Relaxed structures: R-3 CaSnO3(0001) on P-3m1 HfSe2(0001)

3 cells of CaSnO3(0001) on 7 of HfSe2(0001), with [1-100] along [5-4-10]; the film is strained by +4.2% and +4.2% in the plane and −3.4% along its normal. The learned potential PET-MAD placed the film on the substrate, for up to three pairs of terminations. DFT then relaxed up to 6 Å on each side of the interface, with the rest of the substrate held and the rest of the film rigid, and the same atoms of each slab alone.

The interface (24 Ca, 28 Hf, 72 O, 56 Se and 24 Sn atoms), relaxed in r2SCAN+rVV10:
204
Lattice="-1.8774 9.7552 0 -7.5095 -6.5034 0 0 0 56" pbc="T T F"
Se -7.512 -2.169 6.777
Se -3.757 -2.169 6.777
Se -5.635 1.083 6.777
Se -1.88 1.083 6.777
Se -7.512 4.334 6.777
Se -3.757 4.334 6.777
Se -1.88 7.586 6.777
Hf -5.636 -3.258 8.331
Hf -7.514 -0.006 8.331
Hf -3.759 -0.006 8.331
Hf -5.636 3.245 8.331
Hf -1.882 3.245 8.331
Hf -3.759 6.497 8.331
Hf -1.882 9.749 8.331
Se -7.511 -4.334 9.882
Se -5.634 -1.082 9.882
Se -1.879 -1.082 9.882
Se -7.511 2.17 9.882
Se -3.756 2.17 9.882
Se -5.634 5.422 9.882
Se -1.879 5.422 9.882
Se -7.51 -2.168 12.988
Se -3.755 -2.168 12.988
Se -5.632 1.084 12.988
Se -1.877 1.084 12.988
Se -7.51 4.336 12.988
Se -3.755 4.336 12.988
Se -1.877 7.587 12.988
Hf -5.632 -3.252 14.543
Hf -7.51 0 14.543
Hf -3.755 0 14.543
Hf 0 0 14.543
Hf -5.632 3.252 14.543
Hf -1.877 3.252 14.543
Hf -3.755 6.503 14.543
Se -7.51 -4.336 16.099
Se -5.632 -1.084 16.099
Se -1.877 -1.084 16.099
Se -7.51 2.168 16.099
Se -3.755 2.168 16.099
Se -5.632 5.42 16.099
Se -1.877 5.42 16.099
Se -7.51 -2.168 19.178
Se -3.755 -2.168 19.178
Se -5.632 1.084 19.178
Se -1.877 1.084 19.178
Se -7.51 4.336 19.178
Se -3.755 4.336 19.178
Se -1.877 7.587 19.178
Hf -5.632 -3.252 20.734
Hf -7.51 0 20.734
Hf -3.755 0 20.734
Hf 0 0 20.734
Hf -5.632 3.252 20.734
Hf -1.877 3.252 20.734
Hf -3.755 6.503 20.734
Se -7.51 -4.336 22.289
Se -5.632 -1.084 22.289
Se -1.877 -1.084 22.289
Se -7.51 2.168 22.289
Se -3.755 2.168 22.289
Se -5.632 5.42 22.289
Se -1.877 5.42 22.289
Se -7.531 -2.144 25.432
Se -3.768 -2.138 25.43
Se -5.655 1.111 25.432
Se -1.894 1.118 25.414
Se -7.521 4.353 25.412
Se -3.776 4.36 25.433
Se -1.903 7.611 25.413
Hf -5.651 -3.243 26.966
Hf -7.544 0.038 26.98
Hf -3.755 0.038 26.978
Hf -0.016 0.024 26.973
Hf -5.652 3.273 26.997
Hf -1.9 3.276 26.993
Hf -3.77 6.529 26.992
Se -7.52 -4.306 28.544
Se -5.649 -1.061 28.512
Se -1.898 -1.056 28.549
Se -5.664 5.449 28.548
Se -7.529 2.191 28.554
Se -3.767 2.183 28.558
Se -1.888 5.454 28.553
Ca -0.08 0.123 31.115
Ca -3.836 4.459 31.093
Ca -5.71 -0.957 31.618
O -6.478 -3.048 31.661
O -3.516 -0.577 31.659
O -7.141 0.748 31.658
O -1.458 1.773 31.696
O -4.573 2.472 31.732
O -7.349 3.747 31.691
O -1.748 4.815 31.74
O -5.185 6.092 31.738
O -2.697 7.86 31.696
Sn -5.092 -4.22 32.648
Sn -3.199 1.209 32.649
Sn -1.338 6.638 32.652
Sn -2.568 -2.032 32.879
Sn -6.357 2.301 32.876
Sn -0.704 3.356 32.879
O -4.412 -2.565 33.845
O -7.757 -1.283 33.847
O -4.973 0.971 33.843
O -6.806 -4.359 33.937
O -2.223 -0.207 33.938
O -8.109 1.69 33.937
O -2.474 2.755 33.942
O -5.994 4.132 33.942
O -3.04 6.495 33.945
Ca -0.082 0.125 34.821
Ca -3.836 4.462 34.81
Ca -5.714 -0.959 34.907
Ca -5.098 -4.224 35.747
Ca -3.195 1.208 35.747
Ca -1.34 6.644 35.748
O -6.432 -2.497 36.62
O -4.024 -0.811 36.62
O -6.685 0.434 36.615
O -1.053 1.518 36.615
O -4.554 2.923 36.62
O -7.779 3.524 36.62
O -2.146 4.608 36.62
O -4.808 5.854 36.615
O -2.677 8.342 36.62
Sn -2.586 -2.042 37.528
Sn -6.34 2.294 37.528
Sn -0.708 3.377 37.528
Sn -5.715 -0.957 37.961
Sn -0.083 0.126 37.961
Sn -3.838 4.462 37.961
O -7.246 -4.519 38.871
O -4.277 -2.186 38.871
O -7.497 -1.589 38.872
O -1.864 -0.505 38.872
O -5.369 0.901 38.871
O -8.032 2.15 38.871
O -2.399 3.234 38.871
O -5.619 3.83 38.872
O -3.492 6.32 38.871
Ca -5.089 -4.21 39.731
Ca -3.212 1.209 39.731
Ca -1.334 6.629 39.731
Ca -2.586 -2.042 40.67
Ca -6.341 2.293 40.67
Ca -0.709 3.377 40.67
O -6.059 -2.818 41.528
O -3.929 -0.329 41.533
O -7.153 0.273 41.533
O -1.521 1.357 41.533
O -4.182 2.602 41.528
O -7.683 4.007 41.533
O -2.051 5.091 41.533
O -5.275 5.692 41.533
O -2.305 8.021 41.528
Sn -5.715 -0.958 42.442
Sn -0.082 0.126 42.442
Sn -3.837 4.461 42.442
Sn -5.089 -4.209 42.874
Sn -3.212 1.21 42.874
Sn -1.335 6.63 42.874
O -6.871 -4.841 43.786
O -4.743 -2.351 43.785
O -7.406 -1.102 43.785
O -1.774 -0.018 43.785
O -4.993 0.578 43.786
O -8.498 1.985 43.785
O -2.866 3.069 43.785
O -5.528 4.318 43.785
O -3.116 5.998 43.786
Ca -2.586 -2.043 44.644
Ca -6.34 2.293 44.644
Ca -0.708 3.377 44.644
Ca -5.713 -0.96 45.564
Ca -0.081 0.124 45.564
Ca -3.836 4.46 45.564
O -6.494 -2.967 46.474
O -3.582 -0.629 46.469
O -7.061 0.72 46.473
O -1.429 1.804 46.473
O -4.616 2.452 46.474
O -7.337 3.706 46.469
O -1.704 4.79 46.469
O -5.183 6.139 46.473
O -2.739 7.872 46.474
Sn -5.086 -4.211 47.504
Sn -3.209 1.209 47.504
Sn -1.332 6.628 47.504
Sn -2.585 -2.043 47.735
Sn -6.34 2.293 47.735
Sn -0.708 3.377 47.735
O -6.847 -4.351 48.691
O -4.332 -2.615 48.694
O -7.837 -1.328 48.693
O -2.205 -0.244 48.693
O -4.97 1.068 48.691
O -8.087 1.721 48.694
O -2.455 2.805 48.694
O -5.96 4.092 48.693
O -3.092 6.488 48.691
Ca -5.712 -0.957 49.179
Ca -0.079 0.127 49.179
Ca -3.834 4.463 49.179

The strained slab of R-3 CaSnO3(0001) alone (24 Ca, 72 O and 24 Sn atoms), relaxed in r2SCAN+rVV10:
120
Lattice="-1.8774 9.7552 0 -7.5095 -6.5034 0 0 0 32" pbc="T T F"
Ca -5.715 -0.952 7.069
Ca -0.082 0.131 7.068
Ca -3.837 4.467 7.068
O -6.462 -2.986 7.497
O -3.58 -0.582 7.495
O -7.103 0.711 7.496
O -1.471 1.795 7.496
O -4.584 2.433 7.496
O -7.335 3.753 7.496
O -1.702 4.837 7.495
O -5.225 6.13 7.497
O -2.707 7.853 7.496
Sn -5.089 -4.204 8.457
Sn -3.212 1.215 8.457
Sn -1.334 6.635 8.457
Sn -2.586 -2.036 8.683
Sn -6.341 2.299 8.683
Sn -0.709 3.383 8.683
O -6.818 -4.372 9.716
O -4.37 -2.623 9.716
O -7.835 -1.282 9.717
O -2.203 -0.198 9.717
O -4.941 1.047 9.716
O -8.125 1.712 9.716
O -2.493 2.796 9.716
O -5.958 4.138 9.717
O -3.063 6.467 9.716
Ca -5.715 -0.953 10.649
Ca -0.083 0.131 10.649
Ca -3.838 4.467 10.649
Ca -5.09 -4.205 11.549
Ca -3.213 1.215 11.549
Ca -1.335 6.634 11.549
O -6.433 -2.492 12.42
O -4.025 -0.806 12.42
O -6.687 0.439 12.415
O -1.055 1.523 12.415
O -4.556 2.928 12.42
O -7.78 3.53 12.42
O -2.148 4.613 12.42
O -4.809 5.859 12.415
O -2.679 8.347 12.42
Sn -2.587 -2.037 13.329
Sn -6.342 2.299 13.329
Sn -0.71 3.382 13.329
Sn -5.717 -0.952 13.761
Sn -0.085 0.132 13.761
Sn -3.839 4.467 13.761
O -7.248 -4.514 14.672
O -4.278 -2.181 14.672
O -7.498 -1.584 14.672
O -1.866 -0.5 14.672
O -5.371 0.906 14.672
O -8.033 2.155 14.672
O -2.401 3.239 14.672
O -5.621 3.835 14.672
O -3.493 6.325 14.672
Ca -5.091 -4.205 15.531
Ca -3.213 1.214 15.531
Ca -1.336 6.634 15.531
Ca -2.587 -2.037 16.471
Ca -6.342 2.299 16.471
Ca -0.71 3.382 16.471
O -6.061 -2.813 17.329
O -3.93 -0.324 17.334
O -7.154 0.278 17.334
O -1.522 1.362 17.334
O -4.184 2.607 17.329
O -7.685 4.012 17.334
O -2.053 5.096 17.334
O -5.277 5.697 17.334
O -2.306 8.027 17.329
Sn -5.716 -0.953 18.242
Sn -0.084 0.131 18.242
Sn -3.839 4.466 18.242
Sn -5.091 -4.204 18.675
Sn -3.213 1.215 18.675
Sn -1.336 6.635 18.675
O -6.872 -4.836 19.586
O -4.745 -2.346 19.585
O -7.407 -1.097 19.585
O -1.775 -0.013 19.585
O -4.995 0.584 19.586
O -8.499 1.99 19.585
O -2.867 3.074 19.585
O -5.53 4.323 19.585
O -3.118 6.003 19.586
Ca -2.587 -2.037 20.445
Ca -6.342 2.298 20.445
Ca -0.71 3.382 20.445
Ca -5.715 -0.955 21.365
Ca -0.083 0.129 21.365
Ca -3.838 4.465 21.365
O -6.495 -2.962 22.274
O -3.584 -0.624 22.27
O -7.062 0.725 22.273
O -1.43 1.809 22.273
O -4.618 2.458 22.274
O -7.338 3.711 22.27
O -1.706 4.795 22.27
O -5.185 6.144 22.273
O -2.741 7.877 22.274
Sn -5.088 -4.205 23.305
Sn -3.211 1.214 23.305
Sn -1.333 6.634 23.305
Sn -2.587 -2.038 23.535
Sn -6.342 2.298 23.535
Sn -0.71 3.382 23.535
O -6.849 -4.346 24.492
O -4.334 -2.609 24.494
O -7.839 -1.323 24.494
O -2.207 -0.239 24.494
O -4.972 1.073 24.492
O -8.089 1.726 24.494
O -2.457 2.81 24.494
O -5.961 4.097 24.494
O -3.094 6.493 24.492
Ca -5.713 -0.952 24.98
Ca -0.081 0.132 24.98
Ca -3.836 4.468 24.98
